Relaxed structures: P21/c Ca3WO6(10-1) on Pnma CaH2(011)

1 cell of Ca3WO6(10-1) on 1 of CaH2(011), with [010] along [100]; the film is strained by +1.3% and −4.2% in the plane and +1.0% along its normal. The learned potential PET-MAD placed the film on the substrate, for up to three pairs of terminations. DFT then relaxed up to 6 Å on each side of the interface, with the rest of the substrate held and the rest of the film rigid, and the same atoms of each slab alone.

The interface (45 Ca, 48 H, 42 O and 7 W atoms), relaxed in r2SCAN+rVV10:
142
Lattice="5.8846 0 0 0 7.6349 0 0 0 51.2" pbc="T T F"
H 5.413 2.23 6.643
H 3.401 6.04 6.646
H 2.017 0.599 7.124
H 0.926 4.416 7.122
Ca 4.273 0.44 7.375
Ca 4.554 4.259 7.375
Ca 1.358 2.46 8.138
Ca 1.585 6.278 8.139
H 3.586 2.398 8.267
H 5.243 6.22 8.266
H 0.002 0.917 9.188
H 2.94 4.734 9.18
H 3.139 0.016 9.541
H 5.687 3.834 9.534
H 2.047 2.345 10.309
H 0.897 6.162 10.308
Ca 4.296 2.132 10.44
Ca 4.53 5.95 10.44
Ca 1.392 0.461 11.293
Ca 1.551 4.279 11.293
H 5.027 0.241 11.463
H 3.801 4.057 11.462
H 0.158 2.591 12.206
H 2.784 6.408 12.206
H 3.101 1.701 12.672
H 5.726 5.518 12.672
H 0.845 0.217 13.45
H 2.097 4.034 13.45
Ca 4.352 3.793 13.576
Ca 4.475 7.61 13.576
Ca 1.41 2.143 14.44
Ca 1.533 5.96 14.44
H 5.04 1.901 14.567
H 3.787 5.719 14.567
H 2.784 0.417 15.344
H 0.158 4.235 15.344
H 3.101 3.345 15.81
H 5.726 7.162 15.81
H 0.845 1.861 16.588
H 2.097 5.678 16.588
Ca 4.475 1.619 16.714
Ca 4.352 5.437 16.714
Ca 1.41 3.787 17.579
Ca 1.533 7.604 17.579
H 5.04 3.545 17.705
H 3.787 7.363 17.705
H 2.784 2.061 18.483
H 0.158 5.879 18.483
H 5.726 1.171 18.949
H 3.101 4.989 18.949
H 0.844 3.513 19.718
H 2.105 7.334 19.711
Ca 4.476 3.292 19.856
Ca 4.351 7.099 19.857
Ca 1.536 1.625 20.695
Ca 1.399 5.442 20.679
H 3.79 1.399 20.833
H 5.026 5.206 20.859
H 2.79 3.731 21.641
H 0.185 7.546 21.559
H 3.123 6.649 22.04
H 5.733 2.859 22.1
H 2.064 1.393 22.84
H 0.826 5.156 22.794
Ca 4.366 1.165 22.97
Ca 4.462 4.947 23.049
Ca 1.503 7.036 23.73
Ca 1.546 3.347 23.822
H 5.137 6.908 23.863
H 3.805 3.012 24.047
O 2.789 5.261 24.817
H 3.203 0.642 24.874
H 0.13 1.637 24.918
O 0.158 4.5 25.451
O 1.041 6.869 25.984
Ca 4.628 6.852 25.998
Ca 4.457 3.057 26.243
W 1.7 5.149 26.424
Ca 1.78 1.175 26.579
O 2.176 3.313 26.713
O 3.322 5.661 27.385
O 3.874 0.891 27.536
O 0.876 5.308 28.112
O 5.09 3.071 28.438
O 0.646 0.871 28.473
W 4.8 1.327 29.179
Ca 1.464 3.262 29.24
Ca 4.758 5.143 29.163
Ca 2.197 6.935 29.177
O 4.443 7.224 29.855
O 3.186 1.911 30.081
O 2.835 4.793 30.418
O 5.77 1.786 30.77
O 0.186 4.665 31.065
O 1.469 6.962 31.303
Ca 4.38 3.271 31.905
Ca 1.803 1.398 31.985
W 1.801 5.216 31.985
Ca 5.109 7.159 32.062
O 2.135 3.468 32.663
O 3.417 5.768 32.905
O 3.721 1.013 33.196
O 0.777 5.618 33.558
O 0.475 0.862 33.85
O 5.078 3.164 34.091
Ca 2.166 7.105 34.692
W 4.744 1.416 34.77
Ca 1.436 3.359 34.85
Ca 4.742 5.234 34.772
O 4.412 7.304 35.449
O 3.127 1.963 35.688
O 2.827 4.845 35.984
O 5.77 1.818 36.343
O 0.186 4.697 36.638
O 1.469 6.995 36.876
Ca 4.38 3.304 37.478
Ca 1.803 1.431 37.557
W 1.801 5.248 37.558
Ca 5.109 7.192 37.635
O 2.135 3.501 38.236
O 3.417 5.801 38.478
O 3.721 1.046 38.769
O 0.761 5.669 39.096
O 0.466 0.919 39.517
O 5.078 3.193 39.705
Ca 4.716 5.282 40.267
Ca 2.145 7.069 40.334
W 4.71 1.446 40.351
Ca 1.451 3.547 40.426
O 4.393 7.333 40.976
O 3.057 2.014 41.23
O 2.841 4.95 41.502
O 5.553 1.809 42.114
O 0.193 4.85 42.118
O 1.535 7.12 42.489
Ca 4.321 3.655 42.849
Ca 1.701 1.571 42.967
Ca 5.177 6.933 43.044
W 1.838 5.341 43.315
O 2.18 3.536 43.761
O 3.478 5.826 43.946
O 0.676 5.822 44.574

The strained slab of P21/c Ca3WO6(10-1) alone (21 Ca, 42 O and 7 W atoms), relaxed in r2SCAN+rVV10:
70
Lattice="5.8846 0 0 0 7.6349 0 0 0 33.6" pbc="T T F"
O 3.058 5.026 7.072
O 0.105 4.53 7.537
O 1.175 6.906 7.76
Ca 4.738 6.533 8.009
W 1.679 5.147 8.273
Ca 4.264 3.388 8.434
Ca 1.833 1.16 8.605
O 2.053 3.294 8.868
O 4.024 0.966 9.28
O 3.358 5.622 9.474
O 0.843 5.444 10.009
O 0.666 0.884 10.422
O 5.087 3.126 10.476
W 4.824 1.355 11.111
Ca 1.485 3.35 11.139
Ca 2.194 6.899 11.135
Ca 4.801 5.208 11.169
O 4.428 7.276 11.79
O 3.16 1.897 11.94
O 2.842 4.804 12.399
O 5.755 1.793 12.722
O 0.171 4.672 13.017
O 1.454 6.969 13.255
Ca 1.788 1.406 13.937
Ca 4.365 3.279 13.857
W 1.786 5.223 13.937
Ca 5.094 7.167 14.014
O 2.119 3.476 14.615
O 3.402 5.776 14.857
O 3.706 1.021 15.148
O 0.762 5.625 15.51
O 0.46 0.87 15.802
O 5.063 3.171 16.043
Ca 2.151 7.113 16.644
W 4.729 1.423 16.721
Ca 4.727 5.241 16.724
Ca 1.421 3.367 16.802
O 4.397 7.312 17.401
O 3.112 1.971 17.64
O 2.812 4.853 17.936
O 5.755 1.825 18.295
O 0.171 4.705 18.59
O 1.454 7.002 18.828
Ca 4.365 3.311 19.43
Ca 1.788 1.438 19.509
W 1.786 5.256 19.51
Ca 5.094 7.199 19.587
O 2.119 3.508 20.188
O 3.402 5.808 20.43
O 3.706 1.053 20.721
O 0.746 5.676 21.048
O 0.451 0.927 21.469
O 5.063 3.2 21.657
Ca 4.701 5.289 22.219
W 4.695 1.453 22.303
Ca 2.13 7.076 22.285
Ca 1.436 3.555 22.378
O 4.377 7.34 22.928
O 3.042 2.022 23.182
O 2.826 4.958 23.454
O 5.538 1.817 24.066
O 0.177 4.858 24.07
O 1.52 7.127 24.441
Ca 4.306 3.663 24.801
Ca 1.686 1.579 24.919
Ca 5.162 6.94 24.996
W 1.823 5.348 25.267
O 2.165 3.544 25.712
O 3.463 5.833 25.897
O 0.661 5.83 26.526

The interface (45 Ca, 48 H, 42 O and 7 W atoms), relaxed in r2SCAN+rVV10:
142
Lattice="5.8846 0 0 0 7.6349 0 0 0 51.2" pbc="T T F"
H 5.413 2.23 6.753
H 3.401 6.04 6.756
H 2.017 0.599 7.234
H 0.926 4.416 7.232
Ca 4.273 0.44 7.485
Ca 4.554 4.259 7.485
Ca 1.358 2.46 8.249
Ca 1.585 6.278 8.249
H 3.586 2.398 8.377
H 5.243 6.22 8.376
H 0.002 0.917 9.298
H 2.94 4.734 9.29
H 5.687 3.834 9.645
H 3.139 0.016 9.651
H 2.047 2.345 10.419
H 0.897 6.162 10.418
Ca 4.296 2.132 10.55
Ca 4.53 5.95 10.55
Ca 1.392 0.461 11.403
Ca 1.551 4.279 11.404
H 5.027 0.241 11.573
H 3.801 4.057 11.572
H 0.158 2.591 12.316
H 2.784 6.408 12.316
H 3.101 1.701 12.782
H 5.726 5.518 12.782
H 0.845 0.217 13.56
H 2.097 4.034 13.56
Ca 4.352 3.793 13.686
Ca 4.475 7.61 13.686
Ca 1.41 2.143 14.551
Ca 1.533 5.96 14.551
H 5.04 1.901 14.677
H 3.787 5.719 14.677
H 2.784 0.417 15.454
H 0.158 4.235 15.454
H 3.101 3.345 15.921
H 5.726 7.162 15.921
H 0.845 1.861 16.698
H 2.097 5.678 16.698
Ca 4.475 1.619 16.824
Ca 4.352 5.437 16.824
Ca 1.41 3.787 17.689
Ca 1.533 7.604 17.689
H 5.04 3.545 17.815
H 3.787 7.363 17.815
H 2.784 2.061 18.593
H 0.158 5.879 18.593
H 5.726 1.171 19.059
H 3.101 4.989 19.059
H 0.857 3.509 19.811
H 2.077 7.328 19.838
Ca 4.487 3.307 19.963
Ca 4.341 7.087 19.956
Ca 1.539 1.632 20.824
Ca 1.415 5.411 20.809
H 3.778 1.395 20.876
H 5.029 5.229 20.991
H 2.787 3.659 21.737
H 0.136 7.568 21.769
H 5.747 2.89 22.077
H 3.069 6.654 22.178
H 0.852 5.185 22.901
Ca 4.362 1.25 22.963
H 2.137 1.326 23.098
Ca 4.513 5.015 23.227
Ca 1.263 7.067 23.883
Ca 1.494 3.321 24
H 3.752 3.096 24.078
H 4.797 7.066 24.256
H 5.862 1.77 24.493
H 2.926 5.366 24.931
O 0.065 4.686 25.446
O 1.062 7.618 26.05
Ca 4.684 2.939 26.097
O 2.215 2.467 26.267
Ca 4.86 6.427 26.557
Ca 1.854 4.769 26.839
W 2.252 0.802 27.139
O 4.137 1.067 27.302
O 2.764 6.675 27.687
O 4.132 4.215 28.027
O 1.445 1.203 28.686
O 0.983 4.138 28.799
O 5.591 6.392 28.811
Ca 5.157 0.843 29.488
W 5.214 4.666 29.534
Ca 2.664 2.945 29.666
Ca 1.88 6.582 29.814
O 4.903 2.911 30.246
O 3.586 5.197 30.525
O 3.292 0.507 30.838
O 0.303 5.133 31.172
O 0.604 0.377 31.467
O 1.887 2.674 31.705
Ca 4.798 6.619 32.307
W 2.219 0.928 32.387
Ca 2.221 4.745 32.387
Ca 5.527 2.871 32.464
O 2.552 6.816 33.065
O 3.835 1.48 33.307
O 4.139 4.361 33.598
O 1.195 1.33 33.96
O 0.893 4.209 34.252
O 5.496 6.511 34.493
Ca 2.584 2.817 35.094
Ca 5.16 0.946 35.173
W 5.162 4.763 35.172
Ca 1.854 6.706 35.252
O 4.83 3.017 35.851
O 3.545 5.31 36.09
O 3.245 0.558 36.386
O 0.303 5.165 36.745
O 0.604 0.409 37.04
O 1.887 2.707 37.278
Ca 4.798 6.651 37.88
W 2.219 0.96 37.96
Ca 5.527 2.904 38.037
Ca 2.221 4.778 37.959
O 2.552 6.848 38.638
O 3.835 1.513 38.88
O 4.139 4.393 39.17
O 1.174 1.381 39.504
O 0.869 4.222 39.77
O 5.503 6.577 40.052
Ca 2.621 2.903 40.494
Ca 5.159 1.008 40.784
W 5.184 4.848 40.785
Ca 1.852 6.711 40.782
O 4.77 3.113 41.486
O 3.613 5.456 41.68
O 3.04 0.845 41.771
O 0.527 5.21 42.193
O 0.605 0.733 42.602
W 2.361 0.937 43.479
Ca 5.428 2.871 43.678
Ca 2.615 4.861 43.755
Ca 5.463 6.633 43.85
O 1.869 2.636 43.965
O 4.056 0.977 44.199
O 1.909 7.012 44.34
O 4.614 4.719 44.47

The strained slab of P21/c Ca3WO6(10-1) alone (21 Ca, 42 O and 7 W atoms), relaxed in r2SCAN+rVV10:
70
Lattice="5.8846 0 0 0 7.6349 0 0 0 32" pbc="T T F"
O 5.702 4.827 6.722
O 2.536 2.531 6.848
O 0.372 0.942 6.991
O 2.555 6.907 7.21
Ca 4.856 2.92 7.356
Ca 1.813 4.681 7.414
Ca 4.887 6.68 7.485
W 2.068 0.973 7.7
O 3.822 1.159 8.593
O 3.869 4.352 8.991
O 1.387 1.055 9.408
O 0.778 4.023 9.47
O 5.573 6.416 9.68
Ca 5.165 0.892 10.393
Ca 2.576 2.808 10.388
W 5.128 4.689 10.388
Ca 1.828 6.645 10.671
O 4.8 2.962 11.124
O 3.571 5.331 11.413
O 3.256 0.526 11.663
O 0.294 5.144 11.998
O 0.595 0.389 12.293
O 1.878 2.686 12.531
Ca 4.789 6.63 13.133
W 2.21 0.94 13.213
Ca 2.212 4.757 13.213
Ca 5.518 2.883 13.29
O 2.543 6.827 13.891
O 3.826 1.492 14.133
O 4.13 4.372 14.424
O 1.187 1.342 14.786
O 0.884 4.221 15.078
O 5.487 6.522 15.319
Ca 2.575 2.829 15.92
Ca 5.151 0.958 16
W 5.153 4.774 15.998
Ca 1.845 6.718 16.078
O 4.821 3.028 16.677
O 3.536 5.322 16.916
O 3.236 0.569 17.212
O 0.294 5.177 17.571
O 0.595 0.421 17.866
O 1.878 2.719 18.104
Ca 4.789 6.663 18.706
W 2.21 0.972 18.786
Ca 2.212 4.79 18.785
Ca 5.518 2.916 18.863
O 2.543 6.86 19.464
O 3.826 1.524 19.706
O 4.13 4.405 19.997
O 1.165 1.392 20.33
O 0.86 4.234 20.596
O 5.494 6.589 20.878
Ca 2.612 2.915 21.32
Ca 5.15 1.02 21.61
W 5.175 4.859 21.611
Ca 1.843 6.723 21.608
O 4.761 3.124 22.312
O 3.604 5.468 22.506
O 3.032 0.857 22.597
O 0.518 5.222 23.019
O 0.596 0.745 23.428
W 2.352 0.948 24.305
Ca 5.419 2.883 24.505
Ca 2.606 4.872 24.582
Ca 5.454 6.644 24.677
O 1.861 2.648 24.791
O 4.047 0.988 25.025
O 1.9 7.024 25.166
O 4.605 4.731 25.296
